Relaxed structures from a DFT study of interstitial H in amorphous In-Ga oxide (In:Ga = 1:5)

They can include metastable forms and reference structures, such as a clean host or a free molecule. Learned potentials proposed many of the starting structures, and made any amorphous part.

A periodic cell (Ga60HIn12O108, charge -1), relaxed in HSE06:
181
Lattice="12.9709 0 0 0 12.9709 0 0 0 12.9709" pbc="T T T"
O 5.713 1.825 0.045
O 7.575 8.357 0.071
O 5.76 11.001 0.052
Ga 6.276 12.884 0.186
Ga 0.231 3.065 0.307
O 6.271 5.246 0.32
O 12.829 6.233 0.298
O 2.456 7.585 0.342
Ga 11.783 7.745 0.297
O 12.818 9.277 0.333
O 9.244 10.803 0.284
O 8.065 0.356 0.373
Ga 3.867 1.35 0.351
H 8.572 12.489 0.354
Ga 4.72 6.25 0.538
O 0.2 11.737 0.48
Ga 9.198 1.927 0.596
O 10.225 5.463 0.646
O 2.863 12.875 0.609
Ga 1.124 0.322 0.688
O 1.66 4.226 0.753
O 8.038 3.324 1.041
In 5.967 3.41 1.455
O 11.943 3.655 1.51
Ga 4.989 10.954 1.717
O 0.425 1.627 1.77
O 5.355 12.766 1.842
O 3.816 2.337 1.934
Ga 11.891 5.495 1.869
Ga 0.046 10.466 1.904
O 5.068 7.428 2.043
Ga 9.638 10.683 2.031
O 4.346 4.952 2.096
O 11.299 7.463 2.093
In 7.08 8.299 2.145
Ga 2.795 3.849 2.188
In 8.94 4.816 2.155
O 9.907 1.831 2.31
In 2.752 8.234 2.288
O 3.478 10.186 2.452
Ga 11.771 2.109 2.594
O 8.296 6.706 2.737
O 11.346 10.705 2.691
O 0.905 9.046 2.829
O 8.951 9.192 2.826
O 6.316 10.176 2.752
O 0.379 6.042 3.024
O 1.003 11.726 3.031
O 8.753 12.034 3.001
O 6.243 2.43 3.257
O 10.647 5.239 3.434
O 11.514 0.428 3.498
In 4.84 0.953 3.489
Ga 9.852 7.644 3.491
Ga 4.805 6.329 3.599
Ga 12.762 7.742 3.565
O 3.031 6.837 3.747
Ga 9.685 0.498 3.775
Ga 2.546 11.09 3.795
O 2.129 3.963 3.936
Ga 7.288 11.262 3.876
O 7.846 4.488 3.995
Ga 0.137 12.908 4.156
O 12.133 2.878 4.28
O 3.548 12.502 4.341
O 11.316 8.43 4.442
Ga 1.589 5.766 4.505
O 6.276 7.423 4.525
O 1.332 1.215 4.585
Ga 7.308 2.9 4.636
O 6.295 12.651 4.602
Ga 7.609 6.122 4.837
In 11.055 10.444 4.771
O 8.721 1.658 4.882
Ga 11.319 4.391 4.887
O 5.042 5.148 5.003
O 3.93 2.084 5.069
Ga 0.863 2.941 5.078
O 9.176 7.068 5.212
O 0.75 7.299 5.195
O 7.808 10.259 5.312
O 2.171 10.321 5.438
Ga 3.845 3.833 5.499
O 12.484 11.805 5.534
O 9.847 12.286 5.532
O 0.037 4.805 5.646
Ga 2.872 0.672 5.698
O 2.6 5.205 6.13
O 6.713 2.33 6.34
In 6.649 8.796 6.25
Ga 5.726 12.137 6.279
O 5.196 10.364 6.37
Ga 8.052 1.004 6.486
O 10.367 4.248 6.501
Ga 1.406 8.303 6.535
O 7.793 5.519 6.626
O 3.247 8.171 6.619
O 10.254 9.836 6.568
Ga 3.496 9.991 6.748
O 1.581 2.652 6.817
Ga 9.577 6.101 6.847
O 12.953 9.45 6.816
O 1.711 12.793 6.812
In 4.221 6.339 6.937
Ga 8.744 10.962 6.872
Ga 0.854 11.148 6.873
Ga 11.147 12.657 6.87
O 4.324 0.079 7.004
O 11.678 1.474 7.021
O 11.32 6.821 7.008
O 7.371 12.41 7.115
Ga 12.852 5.845 7.19
Ga 11.371 8.627 7.338
O 4.414 3.848 7.352
O 5.88 7.365 7.547
Ga 10.482 2.737 7.609
O 9.03 1.554 7.934
Ga 5.886 2.927 7.916
O 7.737 9.723 7.884
In 0.627 1.096 8.023
O 0.939 7.18 7.981
O 2.23 10.332 8.031
In 2.307 4.115 8.129
O 12.558 12.041 8.074
O 9.918 11.933 8.198
O 0.136 4.691 8.59
In 7.197 6.126 8.573
O 9.178 6.748 8.628
Ga 3.987 0.245 8.825
O 7.162 3.975 8.793
O 3.332 5.866 8.799
O 5.279 1.608 9.121
O 11.158 8.866 9.167
O 2.359 0.899 9.329
O 10.345 3.256 9.392
In 11.486 10.954 9.437
Ga 8.951 0.23 9.495
Ga 2.046 6.958 9.459
Ga 7.631 10.165 9.633
O 4.036 11.551 9.627
O 0 1.969 9.764
Ga 8.522 3.258 9.852
Ga 2.487 10.407 9.913
O 2.31 3.664 10.131
Ga 10.115 7.57 10.103
O 2.71 8.47 10.191
O 8.106 11.78 10.227
Ga 12.651 5.146 10.326
O 10.567 0.52 10.43
O 7.829 1.656 10.413
O 0.722 10.684 10.406
O 6.056 9.702 10.538
O 10.984 5.914 10.648
O 6.631 6.539 10.563
O 8.566 8.801 10.586
Ga 1.701 1.95 10.709
Ga 11.382 2.219 10.69
Ga 6 1.728 10.882
O 1.105 6.205 10.888
O 5.574 3.661 11.004
O 8.527 4.554 11.183
Ga 3.747 3.929 11.254
Ga 4.984 11.126 11.254
O 11.232 11.035 11.437
O 5.547 12.949 11.418
Ga 6.53 8.164 11.496
O 12.3 3.84 11.61
Ga 6.792 4.99 11.56
O 3.305 2.217 11.83
O 3.322 10.334 11.765
Ga 3.339 8.52 11.929
Ga 10.305 4.646 12.001
O 10.508 8.129 12.031
Ga 12.934 10.583 12.026
O 0.689 1.547 12.243
O 10.174 2.7 12.168
O 3.493 5.417 12.291
Ga 10.662 12.66 12.264
O 4.933 7.763 12.351
Ga 9.075 9.233 12.355
Ga 1.629 5.934 12.723

A periodic cell (Ga60HIn12O108, charge -1), relaxed in r2SCAN:
181
Lattice="12.9709 0 0 0 12.9709 0 0 0 12.9709" pbc="T T T"
O 9.191 10.618 0.041
O 8.186 0.407 0.068
O 5.74 1.815 0.061
O 7.5 8.161 0.101
O 5.864 10.995 0.109
Ga 6.415 12.896 0.211
O 6.25 5.252 0.336
O 12.839 6.231 0.321
Ga 11.862 7.782 0.304
O 12.78 9.38 0.26
Ga 3.91 1.306 0.382
Ga 0.228 3.062 0.36
O 2.436 7.569 0.365
Ga 4.696 6.251 0.547
O 0.085 11.831 0.474
H 11.466 12.492 0.619
Ga 9.11 1.933 0.686
O 10.213 5.452 0.656
O 10.501 12.643 0.678
O 2.896 12.841 0.717
Ga 1.157 0.318 0.774
O 1.665 4.212 0.787
O 7.991 3.367 1.047
In 5.93 3.426 1.492
O 11.952 3.678 1.566
Ga 4.986 11.001 1.728
O 0.404 1.625 1.831
Ga 9.713 10.982 1.806
O 3.831 2.34 1.948
Ga 11.872 5.52 1.898
Ga 0.047 10.484 1.871
O 5.445 12.801 1.86
O 5.025 7.452 2.049
O 4.328 4.965 2.133
O 11.302 7.49 2.083
Ga 2.786 3.84 2.228
In 8.931 4.843 2.179
In 7.045 8.361 2.189
In 2.772 8.244 2.314
O 9.851 1.955 2.394
O 3.46 10.225 2.429
Ga 11.745 2.135 2.638
O 8.979 9.362 2.632
O 11.344 10.715 2.644
O 8.323 6.791 2.757
O 0.893 9.055 2.792
O 6.258 10.203 2.838
O 0.362 6.056 3.048
O 0.995 11.76 3.011
O 8.729 12.12 2.974
O 6.259 2.437 3.291
Ga 9.826 7.812 3.429
O 11.471 0.434 3.512
In 4.867 0.953 3.535
O 10.628 5.249 3.473
Ga 4.789 6.335 3.624
Ga 12.752 7.773 3.582
Ga 9.642 0.583 3.789
O 3.017 6.842 3.793
Ga 2.534 11.103 3.798
Ga 7.324 11.278 3.881
O 2.118 3.959 3.975
O 7.775 4.555 3.965
Ga 0.103 12.907 4.176
O 12.108 2.867 4.338
O 11.291 8.489 4.432
O 3.561 12.5 4.359
Ga 1.562 5.772 4.538
O 6.248 7.462 4.504
O 1.319 1.209 4.593
Ga 7.283 2.976 4.683
In 10.952 10.51 4.707
O 6.354 12.676 4.663
Ga 7.622 6.198 4.807
O 8.724 1.756 4.914
Ga 11.311 4.402 4.918
O 5.03 5.152 5.039
O 3.914 2.081 5.1
Ga 0.845 2.928 5.125
O 9.123 7.226 5.233
O 0.738 7.327 5.199
O 7.846 10.274 5.334
O 2.17 10.318 5.434
Ga 3.818 3.836 5.518
O 12.433 11.8 5.548
O 9.765 12.364 5.588
Ga 2.844 0.662 5.72
O 0.034 4.815 5.675
O 2.578 5.208 6.172
In 6.681 8.803 6.276
Ga 5.723 12.142 6.318
O 6.675 2.323 6.351
O 5.211 10.361 6.39
Ga 8.047 1.004 6.467
O 10.388 4.273 6.56
O 7.802 5.517 6.577
Ga 1.406 8.277 6.57
O 10.284 9.941 6.591
O 3.247 8.171 6.671
Ga 9.573 6.157 6.82
Ga 3.49 10.005 6.752
O 1.658 12.773 6.816
O 1.563 2.621 6.86
O 0.004 9.434 6.857
Ga 8.735 11.004 6.913
Ga 0.814 11.129 6.939
Ga 11.132 12.619 6.913
O 4.289 0.062 7.017
In 4.22 6.331 6.972
O 11.316 6.869 6.987
O 11.671 1.453 7.061
Ga 12.803 5.828 7.239
O 7.343 12.449 7.219
O 4.397 3.846 7.383
Ga 11.363 8.692 7.371
O 5.893 7.38 7.572
Ga 10.507 2.747 7.651
O 9.012 1.597 7.924
Ga 5.861 2.9 7.934
O 0.935 7.135 8.01
O 7.759 9.783 7.968
In 0.59 1.048 8.076
O 2.253 10.365 8.062
O 12.482 11.98 8.138
In 2.289 4.103 8.167
O 9.851 11.985 8.27
O 0.089 4.619 8.605
In 7.195 6.08 8.556
O 9.178 6.7 8.615
Ga 3.978 0.226 8.844
O 7.165 3.947 8.783
O 3.336 5.85 8.859
O 5.246 1.596 9.146
O 11.113 8.853 9.191
O 2.343 0.88 9.337
Ga 8.908 0.256 9.427
O 10.358 3.122 9.486
Ga 2.043 6.96 9.498
Ga 7.741 10.096 9.746
In 11.43 11.024 9.733
O 4.117 11.545 9.656
Ga 8.512 3.215 9.838
O 12.889 1.789 9.886
Ga 2.547 10.458 9.953
Ga 10.153 7.489 10.073
O 2.241 3.622 10.189
O 2.664 8.496 10.229
O 7.782 1.598 10.34
Ga 12.655 5.076 10.356
O 0.897 10.938 10.521
O 8.355 11.699 10.479
O 10.97 5.827 10.633
O 6.612 6.463 10.554
O 8.551 8.629 10.611
O 6.128 9.697 10.587
O 10.35 0.383 10.703
Ga 1.688 1.877 10.757
Ga 11.33 2.058 10.842
Ga 5.961 1.715 10.917
O 1.09 6.176 10.906
O 5.565 3.641 11.007
O 8.534 4.456 11.224
Ga 3.727 3.882 11.273
Ga 5.05 11.11 11.312
O 5.646 12.908 11.438
Ga 6.485 8.082 11.477
Ga 6.801 4.943 11.593
O 12.285 3.804 11.671
O 3.368 2.119 11.805
O 3.414 10.336 11.828
Ga 12.751 10.734 11.931
Ga 10.331 4.573 12.038
O 10.567 8.043 12.023
Ga 3.299 8.532 11.966
Ga 9.426 12.291 12.073
O 0.746 1.547 12.331
O 10.218 2.608 12.313
O 3.481 5.377 12.306
O 4.891 7.729 12.324
Ga 9.03 8.91 12.422
Ga 1.631 5.909 12.74

A periodic cell (Ga60HIn12O108, charge -1), relaxed in HSE06:
181
Lattice="12.9709 0 0 0 12.9709 0 0 0 12.9709" pbc="T T T"
O 9.192 10.617 0.04
O 8.183 0.416 0.072
O 5.729 1.822 0.066
O 7.499 8.172 0.087
O 5.854 11.02 0.109
Ga 6.407 12.912 0.213
O 6.241 5.223 0.317
O 12.843 6.241 0.33
Ga 11.848 7.778 0.311
O 12.739 9.388 0.268
Ga 3.9 1.319 0.384
Ga 0.231 3.065 0.364
O 2.449 7.572 0.367
O 0.083 11.827 0.474
Ga 4.706 6.238 0.551
H 11.461 12.477 0.611
Ga 9.111 1.942 0.69
O 10.214 5.436 0.661
O 10.5 12.623 0.673
O 2.884 12.857 0.708
Ga 1.146 0.322 0.754
O 1.663 4.218 0.796
O 7.997 3.365 1.096
In 5.934 3.419 1.493
O 11.96 3.673 1.567
Ga 4.996 11.007 1.734
O 0.393 1.616 1.82
Ga 9.71 10.972 1.809
O 3.826 2.345 1.949
Ga 11.873 5.512 1.901
Ga 0.031 10.488 1.876
O 5.436 12.808 1.862
O 5.051 7.439 2.046
O 4.34 4.961 2.131
O 11.294 7.476 2.086
Ga 2.795 3.849 2.228
In 8.931 4.858 2.188
In 7.057 8.358 2.169
In 2.77 8.254 2.306
O 9.869 1.922 2.385
O 3.476 10.22 2.445
Ga 11.752 2.134 2.645
O 8.981 9.348 2.615
O 11.336 10.729 2.66
O 8.316 6.793 2.754
O 0.891 9.049 2.767
O 6.277 10.196 2.816
O 0.988 11.745 3.027
O 8.73 12.103 2.982
O 0.351 6.056 3.057
O 6.233 2.451 3.302
Ga 9.83 7.814 3.425
O 11.479 0.446 3.543
In 4.86 0.957 3.536
O 10.632 5.22 3.463
Ga 4.794 6.345 3.624
Ga 12.755 7.775 3.575
Ga 9.648 0.566 3.782
O 3.018 6.846 3.764
Ga 2.536 11.106 3.799
Ga 7.322 11.266 3.884
O 2.12 3.967 3.973
O 7.783 4.553 3.978
Ga 0.109 12.904 4.186
O 12.128 2.877 4.339
O 3.549 12.514 4.349
O 11.299 8.506 4.412
Ga 1.565 5.78 4.534
O 6.257 7.459 4.527
O 1.316 1.208 4.608
O 6.327 12.651 4.65
Ga 7.289 2.968 4.672
In 10.979 10.512 4.724
Ga 7.632 6.2 4.813
O 8.705 1.722 4.902
Ga 11.324 4.404 4.917
O 5.014 5.169 5.042
O 3.905 2.086 5.105
Ga 0.859 2.933 5.122
O 9.164 7.184 5.206
O 0.754 7.343 5.183
O 7.827 10.261 5.34
O 2.176 10.332 5.438
Ga 3.822 3.842 5.521
O 12.444 11.8 5.561
O 9.784 12.335 5.588
Ga 2.844 0.659 5.72
O 0.035 4.833 5.677
O 2.58 5.21 6.166
In 6.653 8.812 6.289
Ga 5.721 12.136 6.314
O 6.687 2.34 6.354
O 5.2 10.362 6.404
Ga 8.041 1.014 6.474
O 10.4 4.269 6.558
O 7.818 5.54 6.586
Ga 1.401 8.275 6.57
O 10.283 9.923 6.588
O 3.24 8.175 6.667
Ga 9.587 6.159 6.818
Ga 3.481 10.005 6.753
O 1.658 12.785 6.829
O 1.544 2.639 6.868
O 0.012 9.439 6.867
Ga 8.739 10.997 6.902
Ga 11.133 12.614 6.921
O 4.289 0.053 7.016
In 4.208 6.339 6.972
O 11.323 6.875 6.998
Ga 0.82 11.136 6.954
O 11.668 1.444 7.077
Ga 12.803 5.827 7.245
O 7.347 12.448 7.191
O 4.395 3.851 7.381
Ga 11.371 8.695 7.38
Ga 10.509 2.744 7.65
O 5.891 7.364 7.563
O 9.02 1.59 7.919
Ga 5.859 2.912 7.933
O 0.933 7.138 8.007
O 7.748 9.796 7.965
In 0.588 1.056 8.079
O 2.26 10.371 8.069
O 12.482 11.977 8.145
In 2.29 4.108 8.163
O 9.853 11.981 8.269
In 7.207 6.09 8.549
O 0.097 4.638 8.617
O 9.184 6.704 8.614
Ga 3.968 0.227 8.839
O 7.162 3.958 8.782
O 3.318 5.855 8.841
O 5.241 1.597 9.132
O 11.121 8.852 9.196
O 2.338 0.885 9.337
Ga 8.922 0.254 9.429
O 10.347 3.118 9.48
Ga 2.031 6.956 9.498
Ga 7.743 10.102 9.744
In 11.437 11.016 9.731
O 4.107 11.557 9.67
Ga 8.507 3.216 9.835
O 12.885 1.79 9.885
Ga 2.551 10.449 9.962
Ga 10.154 7.491 10.073
O 2.258 3.617 10.173
O 2.665 8.483 10.231
O 7.775 1.598 10.317
Ga 12.648 5.08 10.365
O 6.627 6.466 10.544
O 0.903 10.909 10.537
O 8.363 11.702 10.476
O 10.963 5.826 10.638
O 8.558 8.64 10.602
O 6.137 9.704 10.595
O 10.34 0.395 10.713
Ga 1.685 1.887 10.751
Ga 11.324 2.065 10.839
Ga 5.96 1.712 10.897
O 1.09 6.169 10.911
O 5.557 3.633 10.995
O 8.523 4.441 11.229
Ga 3.723 3.882 11.276
Ga 5.051 11.118 11.314
O 5.644 12.92 11.439
Ga 6.484 8.081 11.471
Ga 6.79 4.938 11.573
O 12.279 3.803 11.67
O 3.354 2.133 11.814
O 3.43 10.316 11.82
Ga 12.748 10.731 11.936
Ga 10.324 4.571 12.04
O 10.554 8.032 12.028
Ga 3.311 8.517 11.959
Ga 9.419 12.294 12.077
O 0.745 1.56 12.325
O 10.212 2.614 12.312
O 3.477 5.37 12.316
O 4.895 7.706 12.315
Ga 9.028 8.919 12.409
Ga 1.631 5.913 12.748

A periodic cell (Ga60In12O108), relaxed in r2SCAN:
180
Lattice="12.9709 0 0 0 12.9709 0 0 0 12.9709" pbc="T T T"
O 5.757 1.75 0.045
O 5.501 10.984 0.043
O 8.214 0.373 0.068
O 7.407 7.949 0.089
O 8.553 10.524 0.129
Ga 6.422 12.877 0.229
Ga 0.23 3.047 0.341
O 6.202 5.24 0.325
O 12.818 6.203 0.286
Ga 11.853 7.774 0.297
Ga 3.914 1.363 0.357
O 2.437 7.468 0.415
O 12.888 9.288 0.351
O 10.65 11.923 0.377
Ga 4.66 6.277 0.529
Ga 9.079 1.949 0.576
O 10.205 5.429 0.626
O 0.437 11.711 0.572
Ga 1.218 0.343 0.84
O 1.67 4.189 0.782
O 2.982 12.88 0.785
O 7.981 3.372 0.995
In 5.919 3.427 1.486
O 11.938 3.666 1.529
Ga 9.729 10.908 1.686
O 0.433 1.65 1.84
Ga 4.922 10.994 1.774
O 3.875 2.377 1.926
Ga 11.883 5.509 1.883
O 5.599 12.723 1.92
O 4.992 7.46 2.034
Ga 0.006 10.505 1.97
O 4.31 4.988 2.139
O 11.315 7.462 2.072
O 9.896 1.853 2.229
Ga 2.79 3.851 2.236
In 8.925 4.835 2.156
In 7.036 8.324 2.177
In 2.742 8.226 2.348
O 3.417 10.212 2.479
Ga 11.758 2.13 2.617
O 9.002 9.283 2.569
O 11.314 10.683 2.709
O 8.307 6.751 2.765
O 6.255 10.173 2.795
O 0.896 9.073 2.878
O 0.389 6.05 3.042
O 8.771 12.044 2.957
O 0.955 11.761 3.135
O 6.28 2.423 3.267
O 10.63 5.251 3.448
Ga 9.828 7.763 3.413
O 11.457 0.468 3.549
In 4.921 0.918 3.535
Ga 4.788 6.325 3.614
Ga 12.749 7.755 3.585
Ga 9.616 0.576 3.652
Ga 2.504 11.093 3.843
Ga 7.325 11.255 3.838
O 3.031 6.864 3.855
O 2.142 3.964 3.988
O 7.801 4.521 3.97
Ga 0.072 12.938 4.24
O 12.12 2.906 4.301
O 11.278 8.416 4.446
O 3.582 12.481 4.351
O 6.251 7.435 4.49
O 1.322 1.239 4.563
Ga 1.574 5.778 4.557
Ga 7.305 2.936 4.676
In 10.909 10.437 4.705
O 6.385 12.648 4.686
O 8.765 1.749 4.817
Ga 7.623 6.161 4.811
Ga 11.309 4.421 4.907
O 5.043 5.141 5.036
O 3.96 2.054 5.097
Ga 0.846 2.949 5.104
O 9.11 7.213 5.24
O 0.726 7.323 5.224
O 7.854 10.254 5.306
Ga 3.844 3.817 5.523
O 2.147 10.318 5.491
O 12.345 11.798 5.567
Ga 2.855 0.666 5.678
O 0.031 4.836 5.679
O 9.65 12.427 5.687
O 2.604 5.207 6.18
O 6.75 2.231 6.331
In 6.702 8.778 6.25
Ga 5.756 12.121 6.347
Ga 8.178 0.886 6.377
O 5.222 10.339 6.42
O 10.408 4.316 6.561
O 7.816 5.509 6.597
Ga 1.383 8.291 6.579
O 10.264 9.917 6.584
O 1.631 12.809 6.736
O 1.588 2.648 6.832
Ga 9.572 6.203 6.842
O 3.218 8.202 6.763
Ga 3.495 10.025 6.786
In 4.234 6.357 6.936
O 0.001 9.463 6.942
Ga 8.726 10.991 6.906
Ga 0.799 11.166 6.884
Ga 11.121 12.673 6.883
O 11.701 1.494 7.004
O 11.309 6.929 7.105
O 4.269 12.927 7.063
Ga 12.79 5.845 7.246
O 7.358 12.422 7.261
O 4.429 3.779 7.375
Ga 11.351 8.752 7.471
Ga 10.512 2.76 7.612
O 5.905 7.375 7.561
O 9.076 1.542 7.875
Ga 5.913 2.831 7.887
In 0.614 1.111 8.026
O 0.93 7.146 8.025
O 7.777 9.748 7.959
In 2.321 4.112 8.149
O 2.237 10.481 8.076
O 12.537 12.084 8.112
O 9.909 11.944 8.262
O 0.109 4.634 8.606
In 7.187 6.051 8.56
O 9.16 6.757 8.642
O 7.192 3.898 8.765
O 3.385 5.842 8.839
Ga 3.965 0.206 8.87
O 5.291 1.531 9.141
O 2.33 0.847 9.326
O 11.032 9.056 9.298
Ga 8.988 0.222 9.415
O 10.395 3.092 9.461
Ga 2.078 6.931 9.462
Ga 7.77 10.033 9.734
In 11.493 11.202 9.663
Ga 8.557 3.212 9.818
O 12.937 1.802 9.87
Ga 2.33 10.411 9.912
O 3.902 11.556 9.906
Ga 10.116 7.546 10.124
O 2.285 3.617 10.165
O 2.69 8.507 10.158
O 7.901 1.563 10.331
Ga 12.664 5.109 10.347
O 6.536 6.42 10.541
O 0.48 10.785 10.479
O 8.476 11.611 10.451
O 10.564 0.169 10.59
O 10.995 5.903 10.647
O 6.105 9.705 10.554
Ga 1.713 1.886 10.744
O 8.472 8.563 10.656
Ga 11.361 1.978 10.791
Ga 6.056 1.69 10.883
O 1.122 6.194 10.898
O 5.632 3.593 11.012
Ga 3.787 3.872 11.23
O 8.567 4.463 11.198
Ga 5.142 11.175 11.225
O 5.913 12.851 11.348
Ga 6.421 8.048 11.448
Ga 6.833 4.932 11.608
O 3.42 2.094 11.741
O 12.288 3.819 11.653
Ga 10.375 4.56 12.008
Ga 3.147 8.471 11.966
O 2.626 10.241 11.971
O 10.53 8.168 12.069
O 10.223 2.543 12.206
Ga 9.306 12.059 12.152
O 0.807 1.534 12.339
O 3.495 5.351 12.275
O 4.796 7.809 12.291
Ga 0.776 10.496 12.254
Ga 8.901 8.851 12.509
Ga 1.621 5.85 12.738
